Relaxed structures: I-42d ZnSnAs2(100) on C2/m Ga2O3(100)

1 cell of ZnSnAs2(100) on 4 of Ga2O3(100), with [010] along [001]; the film is strained by +3.8% and −0.8% in the plane and −1.5% along its normal. The learned potential PET-MAD placed the film on the substrate, for up to three pairs of terminations. DFT then relaxed up to 6 Å on each side of the interface, with the rest of the substrate held and the rest of the film rigid, and the same atoms of each slab alone.

The interface (32 As, 64 Ga, 96 O, 16 Sn and 16 Zn atoms), relaxed in r2SCAN+rVV10:
224
Lattice="0 5.807 0 -12.1587 0 0 0 0 60.48" pbc="T T F"
O -10.641 1.219 7.691
O -7.601 1.219 7.691
O -4.562 1.219 7.691
O -1.522 1.219 7.691
O -10.639 4.522 7.709
O -7.599 4.522 7.709
O -4.56 4.522 7.709
O -1.52 4.522 7.709
Ga -9.121 5.777 7.968
Ga -6.081 5.777 7.968
Ga -3.042 5.777 7.968
Ga -0.002 5.777 7.968
Ga -10.639 2.866 8.569
Ga -7.6 2.866 8.569
Ga -4.56 2.866 8.569
Ga -1.52 2.866 8.569
O -9.12 2.854 9.63
O -6.08 2.854 9.63
O -3.04 2.854 9.63
O 0 2.854 9.63
O -9.119 5.8 9.859
O -6.079 5.8 9.859
O -3.04 5.8 9.859
O 0 5.8 9.859
Ga -10.639 5.769 10.873
Ga -7.599 5.769 10.873
Ga -4.559 5.769 10.873
Ga -1.52 5.769 10.873
Ga -9.121 2.958 11.579
Ga -6.081 2.958 11.579
Ga -3.042 2.958 11.579
Ga -0.002 2.958 11.579
O -10.641 4.153 11.714
O -7.601 4.153 11.714
O -4.561 4.153 11.714
O -1.522 4.153 11.714
O -10.64 1.573 11.784
O -7.6 1.573 11.784
O -4.561 1.573 11.784
O -1.521 1.573 11.784
O -9.119 2.749 13.603
O -6.079 2.749 13.603
O -3.04 2.749 13.603
O 0 2.749 13.603
O -9.119 0.141 13.691
O -6.079 0.141 13.691
O -3.04 0.141 13.691
O 0 0.141 13.691
Ga -10.639 1.353 13.771
Ga -7.599 1.353 13.771
Ga -4.559 1.353 13.771
Ga -1.52 1.353 13.771
Ga -9.119 4.341 14.578
Ga -6.079 4.341 14.578
Ga -3.04 4.341 14.578
Ga 0 4.341 14.578
O -10.639 4.299 15.617
O -7.599 4.299 15.617
O -4.559 4.299 15.617
O -1.52 4.299 15.617
O -10.639 1.485 15.701
O -7.599 1.485 15.701
O -4.559 1.485 15.701
O -1.52 1.485 15.701
Ga -9.119 1.442 16.74
Ga -6.079 1.442 16.74
Ga -3.04 1.442 16.74
Ga 0 1.442 16.74
Ga -10.639 4.431 17.547
Ga -7.599 4.431 17.547
Ga -4.559 4.431 17.547
Ga -1.52 4.431 17.547
O -9.119 5.643 17.627
O -6.079 5.643 17.627
O -3.04 5.643 17.627
O 0 5.643 17.627
O -9.119 3.035 17.715
O -6.079 3.035 17.715
O -3.04 3.035 17.715
O 0 3.035 17.715
O -10.639 4.206 19.544
O -7.599 4.206 19.544
O -4.559 4.206 19.544
O -1.52 4.206 19.544
O -10.639 1.599 19.632
O -7.599 1.599 19.632
O -4.559 1.599 19.632
O -1.52 1.599 19.632
Ga -9.119 2.811 19.712
Ga -6.079 2.811 19.712
Ga -3.04 2.811 19.712
Ga 0 2.811 19.712
Ga -10.639 5.799 20.52
Ga -7.599 5.799 20.52
Ga -4.559 5.799 20.52
Ga -1.52 5.799 20.52
O -9.119 2.943 21.642
O -6.079 2.943 21.642
O -3.04 2.943 21.642
O 0 2.943 21.642
O -9.119 5.756 21.558
O -6.079 5.756 21.558
O -3.04 5.756 21.558
O 0 5.756 21.558
Ga -10.639 2.9 22.681
Ga -7.599 2.9 22.681
Ga -4.559 2.9 22.681
Ga -1.52 2.9 22.681
Ga -9.119 0.081 23.489
Ga -6.079 0.081 23.489
Ga -3.04 0.081 23.489
Ga 0 0.081 23.489
O -10.639 1.293 23.569
O -7.599 1.293 23.569
O -4.559 1.293 23.569
O -1.52 1.293 23.569
O -10.639 4.492 23.657
O -7.599 4.492 23.657
O -4.559 4.492 23.657
O -1.52 4.492 23.657
O -9.108 5.665 25.479
O -6.089 5.662 25.472
O -3.033 5.672 25.484
O -0.011 5.668 25.473
O -9.108 3.067 25.564
O -6.088 3.073 25.566
O -3.032 3.071 25.572
O -0.013 3.072 25.563
Ga -10.641 4.264 25.65
Ga -7.602 4.279 25.659
Ga -4.556 4.268 25.653
Ga -1.521 4.283 25.664
Ga -9.094 1.458 26.433
Ga -6.111 1.455 26.412
Ga -3.003 1.464 26.449
Ga -0.041 1.459 26.428
O -10.649 1.42 27.391
O -4.574 1.411 27.397
O -7.591 1.406 27.498
O -1.513 1.434 27.522
O -10.639 4.397 27.569
O -7.596 4.392 27.611
O -4.566 4.399 27.582
O -1.518 4.423 27.607
Ga -6.07 4.298 28.617
Ga -12.145 4.352 28.619
Ga -9.136 4.409 28.64
Ga -3.048 4.451 28.645
Ga -10.631 1.496 29.259
Ga -4.503 1.544 29.254
O -3.061 2.797 29.449
O -9.167 0.214 29.547
Ga -7.671 1.497 29.467
Ga -1.549 1.547 29.543
O -12.117 2.726 29.515
O -6.063 2.659 29.506
O -9.153 2.756 29.459
O -12.1 0.142 29.614
O -3.103 0.25 29.559
O -6.049 0.065 29.686
Zn -12.092 5.566 31.676
Sn -5.917 5.515 31.846
As -1.636 1.306 32.209
As -10.42 3.967 32.17
As -7.646 1.499 32.262
As -4.215 3.826 32.309
Sn -0.012 2.731 33.716
Zn -3.027 5.599 33.683
Zn -5.994 2.846 33.786
Sn -9.18 5.642 33.772
As -4.535 1.279 35.031
As -7.59 4.087 35.187
As -1.506 4.344 35.182
As -10.653 1.321 35.347
Sn -3.021 2.744 36.624
Zn -9.105 2.753 36.616
Zn -12.138 5.65 36.613
Sn -6.065 5.658 36.622
As -10.621 4.202 37.919
As -1.491 1.151 38.059
As -7.593 1.443 38.061
As -4.542 4.202 38.199
Zn -6.058 2.747 39.494
Sn -12.144 2.754 39.503
Sn -9.1 5.647 39.505
Zn -3.026 5.656 39.497
As -4.542 1.298 40.8
As -7.57 4.055 40.94
As -1.514 4.346 40.942
As -10.622 1.299 41.08
Sn -3.021 2.744 42.386
Zn -9.105 2.753 42.378
Zn -12.138 5.65 42.375
Sn -6.065 5.658 42.384
As -10.621 4.202 43.681
As -1.491 1.151 43.821
As -7.593 1.443 43.823
As -4.542 4.202 43.961
Zn -6.058 2.747 45.256
Sn -12.144 2.754 45.265
Sn -9.1 5.647 45.267
Zn -3.026 5.656 45.259
As -4.542 1.298 46.562
As -7.57 4.055 46.702
As -1.514 4.346 46.704
As -10.622 1.299 46.842
Sn -3.021 2.744 48.148
Zn -9.105 2.753 48.14
Zn -12.138 5.65 48.137
Sn -6.065 5.658 48.146
As -10.6 4.224 49.398
As -1.493 1.155 49.583
As -7.585 1.442 49.567
As -4.558 4.185 49.747
Sn -12.047 2.73 50.997
Sn -9.037 5.598 51.039
Zn -3.054 5.69 51.031
Zn -6.195 2.794 51.103
As -4.868 0.985 52.496
As -1.376 4.397 52.537
As -10.728 1.117 52.63
Sn -3.162 2.679 52.598
As -7.379 4.348 52.629
Zn -9.032 2.736 52.794

The strained slab of I-42d ZnSnAs2(100) alone (32 As, 16 Sn and 16 Zn atoms), relaxed in r2SCAN+rVV10:
64
Lattice="0 5.807 0 -12.1587 0 0 0 0 35.84" pbc="T T F"
Sn -6.539 5.112 6.713
Zn -0.016 5.647 8.328
As -1.668 1.46 8.444
As -10.489 4.017 8.465
As -6.953 0.829 8.855
As -5.167 4.86 8.891
Zn -2.901 0.071 10.06
Sn -0.021 2.701 10.08
Zn -6.014 2.864 10.143
Sn -9.096 5.549 10.123
As -4.526 1.355 11.416
As -1.536 4.356 11.517
As -7.595 4.011 11.611
As -10.593 1.293 11.677
Zn -9.11 2.763 12.991
Sn -3.026 2.754 12.999
Zn -12.143 5.66 12.987
Sn -6.07 5.668 12.997
As -10.626 4.211 14.293
As -1.496 1.161 14.434
As -7.599 1.453 14.436
As -4.547 4.212 14.574
Sn -12.149 2.764 15.878
Zn -6.063 2.756 15.868
Sn -9.105 5.657 15.88
Zn -3.031 5.666 15.872
As -4.547 1.308 17.174
As -7.575 4.064 17.315
As -1.519 4.356 17.317
As -10.627 1.309 17.454
Zn -12.143 5.66 18.749
Zn -9.11 2.763 18.753
Sn -3.026 2.754 18.761
Sn -6.07 5.668 18.759
As -10.626 4.211 20.055
As -1.496 1.161 20.196
As -7.599 1.453 20.198
As -4.547 4.212 20.335
Sn -12.149 2.764 21.64
Zn -6.063 2.756 21.63
Sn -9.105 5.657 21.641
Zn -3.031 5.666 21.634
As -4.547 1.308 22.936
As -7.575 4.064 23.077
As -1.519 4.356 23.079
As -10.627 1.309 23.216
Zn -9.11 2.763 24.515
Sn -3.026 2.754 24.522
Zn -12.143 5.66 24.511
Sn -6.07 5.668 24.521
As -10.605 4.233 25.773
As -7.59 1.451 25.941
As -1.498 1.165 25.957
As -4.563 4.195 26.121
Sn -12.052 2.74 27.372
Sn -9.043 5.608 27.414
Zn -3.06 5.699 27.405
Zn -6.2 2.804 27.478
As -4.873 0.995 28.871
As -1.381 4.407 28.911
As -10.733 1.127 29.005
Sn -3.167 2.689 28.973
As -7.384 4.358 29.003
Zn -9.037 2.746 29.169

The interface (32 As, 64 Ga, 96 O, 16 Sn and 16 Zn atoms), relaxed in r2SCAN+rVV10:
224
Lattice="0 5.807 0 -12.1587 0 0 0 0 60.48" pbc="T T F"
O -10.641 1.219 6.522
O -7.601 1.219 6.522
O -4.562 1.219 6.522
O -1.522 1.219 6.522
O -10.639 4.522 6.54
O -7.599 4.522 6.54
O -4.56 4.522 6.54
O -1.52 4.522 6.54
Ga -9.121 5.777 6.799
Ga -6.081 5.777 6.799
Ga -3.042 5.777 6.799
Ga -0.002 5.777 6.799
Ga -10.639 2.866 7.399
Ga -7.6 2.866 7.399
Ga -4.56 2.866 7.399
Ga -1.52 2.866 7.399
O -9.12 2.854 8.461
O -6.08 2.854 8.461
O -3.04 2.854 8.461
O 0 2.854 8.461
O -9.119 5.8 8.689
O -6.079 5.8 8.689
O -3.04 5.8 8.689
O 0 5.8 8.689
Ga -10.639 5.769 9.704
Ga -7.599 5.769 9.704
Ga -4.559 5.769 9.704
Ga -1.52 5.769 9.704
Ga -9.121 2.958 10.41
Ga -6.081 2.958 10.41
Ga -3.042 2.958 10.41
Ga -0.002 2.958 10.41
O -10.641 4.153 10.545
O -7.601 4.153 10.545
O -4.561 4.153 10.545
O -1.522 4.153 10.545
O -10.64 1.573 10.614
O -7.6 1.573 10.614
O -4.561 1.573 10.614
O -1.521 1.573 10.614
O -9.119 2.749 12.433
O -6.079 2.749 12.433
O -3.04 2.749 12.433
O 0 2.749 12.433
O -9.119 0.141 12.521
O -6.079 0.141 12.521
O -3.04 0.141 12.521
O 0 0.141 12.521
Ga -10.639 1.353 12.601
Ga -7.599 1.353 12.601
Ga -4.559 1.353 12.601
Ga -1.52 1.353 12.601
Ga -9.119 4.341 13.409
Ga -6.079 4.341 13.409
Ga -3.04 4.341 13.409
Ga 0 4.341 13.409
O -10.639 4.299 14.448
O -7.599 4.299 14.448
O -4.559 4.299 14.448
O -1.52 4.299 14.448
O -10.639 1.485 14.532
O -7.599 1.485 14.532
O -4.559 1.485 14.532
O -1.52 1.485 14.532
Ga -9.119 1.442 15.571
Ga -6.079 1.442 15.571
Ga -3.04 1.442 15.571
Ga 0 1.442 15.571
Ga -10.639 4.431 16.378
Ga -7.599 4.431 16.378
Ga -4.559 4.431 16.378
Ga -1.52 4.431 16.378
O -9.119 3.035 16.546
O -6.079 3.035 16.546
O -3.04 3.035 16.546
O 0 3.035 16.546
O -9.119 5.643 16.458
O -6.079 5.643 16.458
O -3.04 5.643 16.458
O 0 5.643 16.458
O -10.639 4.206 18.375
O -7.599 4.206 18.375
O -4.559 4.206 18.375
O -1.52 4.206 18.375
O -10.639 1.599 18.463
O -7.599 1.599 18.463
O -4.559 1.599 18.463
O -1.52 1.599 18.463
Ga -9.119 2.811 18.543
Ga -6.079 2.811 18.543
Ga -3.04 2.811 18.543
Ga 0 2.811 18.543
Ga -10.639 5.799 19.351
Ga -7.599 5.799 19.351
Ga -4.559 5.799 19.351
Ga -1.52 5.799 19.351
O -9.119 5.756 20.389
O -6.079 5.756 20.389
O -3.04 5.756 20.389
O 0 5.756 20.389
O -9.119 2.943 20.473
O -6.079 2.943 20.473
O -3.04 2.943 20.473
O 0 2.943 20.473
Ga -10.639 2.9 21.512
Ga -7.599 2.9 21.512
Ga -4.559 2.9 21.512
Ga -1.52 2.9 21.512
Ga -9.119 0.081 22.32
Ga -6.079 0.081 22.32
Ga -3.04 0.081 22.32
Ga 0 0.081 22.32
O -10.639 1.293 22.399
O -7.599 1.293 22.399
O -4.559 1.293 22.399
O -1.52 1.293 22.399
O -10.639 4.492 22.488
O -7.599 4.492 22.488
O -4.559 4.492 22.488
O -1.52 4.492 22.488
O -9.13 5.659 24.296
O -6.072 5.67 24.316
O -3.038 5.67 24.313
O 0.001 5.664 24.305
O -9.127 3.085 24.361
O -6.073 3.08 24.406
O -3.041 3.078 24.396
O -0.002 3.086 24.374
Ga -10.643 4.282 24.497
Ga -7.6 4.276 24.491
Ga -4.555 4.284 24.502
Ga -1.523 4.28 24.501
Ga -9.131 1.468 25.189
Ga -0.004 1.47 25.211
Ga -6.054 1.467 25.265
Ga -3.053 1.466 25.258
O -10.64 1.434 26.229
O -7.622 1.417 26.207
O -1.509 1.435 26.242
O -4.548 1.421 26.308
O -7.631 4.393 26.423
O -4.546 4.396 26.446
O -1.505 4.394 26.445
O -10.644 4.378 26.45
Ga -9.126 4.36 27.508
Ga -6.095 4.382 27.453
Ga -3.027 4.384 27.504
Ga 0.001 4.372 27.515
Ga -7.619 1.433 28.081
Ga -10.643 1.455 28.116
Ga -1.513 1.466 28.126
O -6.126 2.698 28.22
Ga -4.556 1.46 28.258
O -12.149 0.205 28.416
O -9.134 0.193 28.407
O -6.124 0.182 28.38
O -3.005 0.2 28.421
O -12.146 2.72 28.39
O -9.128 2.707 28.38
O -2.99 2.74 28.366
As -6.671 3.638 30.85
As -4.805 1.91 30.943
Sn -8.757 2.491 32.278
Sn -5.786 5.7 32.397
Zn -3.046 2.628 32.477
Zn -10.879 0.67 32.631
As -0.963 1.56 33.406
As -9.968 4.47 33.66
As -4.014 4.375 33.808
As -7.123 1.427 34.048
Sn -11.625 3.021 35.12
Sn -2.429 0.115 35.161
Zn -5.552 2.954 35.167
Zn -8.623 5.786 35.232
As -7.066 4.41 36.469
As -10.094 1.36 36.609
As -4.038 1.652 36.611
As -0.987 4.411 36.749
Zn -11.629 0.058 38.047
Zn -2.502 2.955 38.043
Sn -5.545 0.049 38.055
Sn -8.588 2.963 38.053
As -0.986 1.507 39.35
As -4.014 4.263 39.49
As -10.117 4.555 39.492
As -7.066 1.508 39.63
Zn -8.582 0.052 40.924
Sn -2.509 0.06 40.934
Sn -11.624 2.953 40.936
Zn -5.549 2.962 40.928
As -7.066 4.41 42.231
As -10.094 1.36 42.371
As -4.038 1.652 42.373
As -0.987 4.411 42.511
Sn -5.545 0.049 43.817
Zn -11.629 0.058 43.809
Sn -8.588 2.963 43.815
Zn -2.502 2.955 43.805
As -0.986 1.507 45.111
As -4.014 4.263 45.252
As -10.117 4.555 45.254
As -7.066 1.508 45.392
Zn -8.582 0.052 46.686
Sn -2.509 0.06 46.696
Sn -11.624 2.953 46.697
Zn -5.549 2.962 46.69
As -7.066 4.41 47.993
As -10.094 1.36 48.133
As -4.038 1.652 48.135
As -0.987 4.411 48.273
Zn -2.513 2.994 49.491
Zn -11.605 0.042 49.562
Sn -8.516 2.911 49.59
Sn -5.549 5.8 49.638
As -0.998 1.583 50.691
As -10.107 4.437 50.963
As -3.857 4.337 51.05
As -7.072 1.438 51.339
Zn -4.801 2.318 52.027
Zn -9.236 0.411 52.316
Sn -2.649 0.518 52.425
Sn -11.843 3.082 52.411
As -0.597 5.188 53.93
As -10.931 1.089 53.957

The strained slab of I-42d ZnSnAs2(100) alone (32 As, 16 Sn and 16 Zn atoms), relaxed in r2SCAN+rVV10:
64
Lattice="0 5.807 0 -12.1587 0 0 0 0 38.4" pbc="T T F"
As -4.831 1.918 7.627
As -6.668 3.61 7.626
Sn -8.745 2.485 9.12
Sn -5.76 5.725 9.152
Zn -3.156 2.579 9.29
Zn -10.89 0.68 9.532
As -0.995 1.568 10.237
As -9.963 4.462 10.504
As -4.039 4.373 10.619
As -7.104 1.407 10.855
Sn -11.637 3.012 11.949
Sn -2.443 0.101 11.982
Zn -5.557 2.95 11.99
Zn -8.616 5.793 12.059
As -7.073 4.402 13.296
As -10.101 1.352 13.436
As -4.045 1.644 13.438
As -0.994 4.403 13.575
Zn -11.636 0.05 14.874
Sn -5.552 0.041 14.882
Zn -2.51 2.947 14.87
Sn -8.595 2.955 14.88
As -0.993 1.499 16.176
As -4.021 4.255 16.317
As -10.124 4.547 16.319
As -7.073 1.5 16.456
Zn -8.589 0.044 17.751
Sn -2.516 0.052 17.761
Sn -11.631 2.945 17.762
Zn -5.556 2.953 17.755
As -7.073 4.402 19.057
As -10.101 1.352 19.198
As -4.045 1.644 19.2
As -0.994 4.403 19.337
Zn -11.636 0.05 20.636
Sn -5.552 0.041 20.643
Zn -2.51 2.947 20.632
Sn -8.595 2.955 20.642
As -0.993 1.499 21.938
As -4.021 4.255 22.079
As -10.124 4.547 22.081
As -7.073 1.5 22.218
Zn -8.589 0.044 23.513
Sn -2.516 0.052 23.523
Sn -11.631 2.945 23.524
Zn -5.556 2.953 23.517
As -7.073 4.402 24.819
As -10.101 1.352 24.96
As -4.045 1.644 24.961
As -0.994 4.403 25.099
Zn -2.52 2.986 26.318
Zn -11.612 0.034 26.389
Sn -8.523 2.903 26.416
Sn -5.556 5.792 26.464
As -1.005 1.575 27.517
As -10.114 4.429 27.789
As -3.864 4.328 27.877
As -7.079 1.43 28.165
Zn -4.808 2.31 28.854
Zn -9.243 0.403 29.142
Sn -11.85 3.074 29.237
Sn -2.656 0.509 29.251
As -10.938 1.081 30.783
As -0.604 5.18 30.757
